Relaxed crystal structures

Gd2NiRh (Pmc21), relaxed in r2SCAN:
{"group": "Pmc2_1", "cell": {"a": 4.104, "b": 5.628, "c": 7.271}, "sites": [["Gd", "2a", 0, 0.1179, 0], ["Gd", "2b", 0.5, 0.3844, 0.359], ["Ni", "2a", 0, 0.3851, 0.6392], ["Rh", "2b", 0.5, 0.1163, 0.7191]]}

NiVTe2 (P-3m1), no spin, relaxed in r2SCAN:
{"group": "P-3m1", "cell": {"a": 3.868, "c": 5.919}, "sites": [["V", "1a", 0, 0, 0], ["Ni", "1b", 0, 0, 0.5], ["Te", "2d", "1/3", "2/3", 0.2627]]}

MnNiP2 (Pmc21), relaxed in r2SCAN:
{"group": "Pmc2_1", "cell": {"a": 3.263, "b": 5.726, "c": 5.184}, "sites": [["Mn", "2a", 0, 0.0562, 0], ["Ni", "2b", 0.5, 0.4563, -0.0084], ["P", "2a", 0, 0.3233, 0.684], ["P", "2b", 0.5, 0.1718, 0.2989]]}

MnNiP2 (Pmc21), no spin, relaxed in r2SCAN:
{"group": "Pmc2_1", "cell": {"a": 3.123, "b": 5.737, "c": 5.166}, "sites": [["Mn", "2a", 0, 0.0574, 0], ["Ni", "2b", 0.5, 0.4548, 0.0006], ["P", "2a", 0, 0.3119, 0.6827], ["P", "2b", 0.5, 0.1721, 0.3052]]}
